Relaxed structures: P-3m1 PtSe2(0001) on P-3m1 MgBr2(0001)

1 cell of PtSe2(0001) on 1 of MgBr2(0001), with [2-1-10] along [11-20]; the film is strained by +2.5% and +2.5% in the plane and −3.7% along its normal. The learned potential PET-MAD placed the film on the substrate, for up to three pairs of terminations. DFT then relaxed up to 6 Å on each side of the interface, with the rest of the substrate held and the rest of the film rigid, and the same atoms of each slab alone.

The interface (6 Br, 3 Mg, 3 Pt and 6 Se atoms), relaxed in r2SCAN+rVV10:
18
Lattice="3.8236 0 0 -1.9118 3.3114 0 0 0 44.8" pbc="T T F"
Br 1.914 1.105 6.726
Mg 0 0.002 8.229
Br 0.003 2.209 9.724
Br 1.912 1.104 12.983
Mg 0 0 14.481
Br 0 2.208 15.978
Br 0.007 0.083 19.241
Mg 0.007 2.293 20.74
Br 1.919 1.191 22.238
Se 0.016 2.319 25.341
Pt 0.016 0.112 26.598
Se 1.928 1.216 27.84
Se 0.013 2.328 30.412
Pt 0.014 0.12 31.664
Se 1.926 1.224 32.915
Se 0.016 2.327 35.56
Pt 0.017 0.119 36.798
Se 1.929 1.223 38.053

The slab of P-3m1 MgBr2(0001) alone (6 Br and 3 Mg atoms), relaxed in r2SCAN+rVV10:
9
Lattice="3.8236 0 0 -1.9118 3.3114 0 0 0 28.8" pbc="T T F"
Br 1.914 1.105 6.624
Mg 0 0.002 8.127
Br 0.003 2.209 9.622
Br 1.912 1.104 12.882
Mg 0 0 14.38
Br 0 2.208 15.877
Br 0.002 0.032 19.175
Mg 0 2.24 20.673
Br 1.915 1.135 22.176

The strained slab of P-3m1 PtSe2(0001) alone (3 Pt and 6 Se atoms), relaxed in r2SCAN+rVV10:
9
Lattice="3.8236 0 0 -1.9118 3.3114 0 0 0 25.92" pbc="T T F"
Se 0.012 2.327 6.569
Pt 0.011 0.12 7.823
Se 1.923 1.223 9.062
Se 0.013 2.339 11.711
Pt 0.013 0.131 12.963
Se 1.925 1.235 14.214
Se 0.016 2.338 16.859
Pt 0.017 0.13 18.097
Se 1.928 1.234 19.351
